Computed properties of AgCu2Cl4 (I-4)

This crystal was modelled from AgCu2I4 (I-4; itself a constructed crystal) by replacing I by Cl.

How was it computed?
Our DFT code relaxed the cell in r2SCAN, with our DFT code's soft PAW datasets, plane waves to 500 eV, Gaussian smearing of 0.1 eV. A copy was also relaxed with PBEsol (our DFT code), the machine-learned potential PET-OMat-S and OFR2 (VASP).

Computing times, on virtual CPUs of a shared AMD EPYC server
Method | k-points | One run
r2SCAN (our DFT code) | 9×9×9 | 2.3 min on 1 CPU
PBEsol (our DFT code) | 9×9×9 | 87 s on 1 CPU
MS2 (VASP) | 9×9×9 | not given
OFR2 (VASP) | 9×9×9 | not given
PET-OMat-S | n/a | under 1 s on 1 CPU
One run is the wall time to compute the 7-atom cell from scratch, at fixed geometry with those k-points, plus any analysis of its bands, orbitals and charges, which differs between methods.

OFR2 is an orbital-free form of r2SCAN, made for metals, which takes the density's Laplacian in place of the kinetic energy density. The density of states is a broadened average over interpolated bands, and can be 20% or more from the value at the Fermi level itself.

Where are the atoms?
The crystal is tetragonal (I-4). Its primitive cell in fractional coordinates:
a, b, c = 6.467, 6.467, 6.467 Å; α, β, γ = 127.88°, 127.88°, 76.82°
Cu 0.5 0.5 0
Cu 0.25 0.75 0.5
Ag 0 0 0
Cl 0.3959 0.8516 0.9816
Cl 0.1484 0.13 0.5443
Cl 0.87 0.4143 0.0184
Cl 0.5857 0.6041 0.4557

What is known of its stability?
At 0 K, r2SCAN finds no imaginary vibration at the zone centre.

What does the calculation predict?
Property | r2SCAN | PBEsol | PET-OMat-S | OFR2
Formation energy (eV/atom) | −0.657 | −0.508 | −0.653 | −0.568
Volume per atom (Å³) | 23.38 | 22.65 | 24.76 | 22.06
Bulk modulus (GPa) | n/a | 17 | 13 | n/a
Density of states at E_F (states/eV per atom) | 1.12 | 1.03 | n/a | 1.07
Shear modulus (GPa) | n/a | 7 | 5 | n/a
Debye temperature from elasticity (K) | n/a | 156 | 139 | n/a

It has no band gap in r2SCAN, and the states at the Fermi level are mainly Cu d. The tight-binding model GFN1-xTB disagrees on the density of states at E_F, giving 2.40 states/eV per atom. The hybrid HSE06 in our DFT code has no result, as it relaxes the crystal to another structure.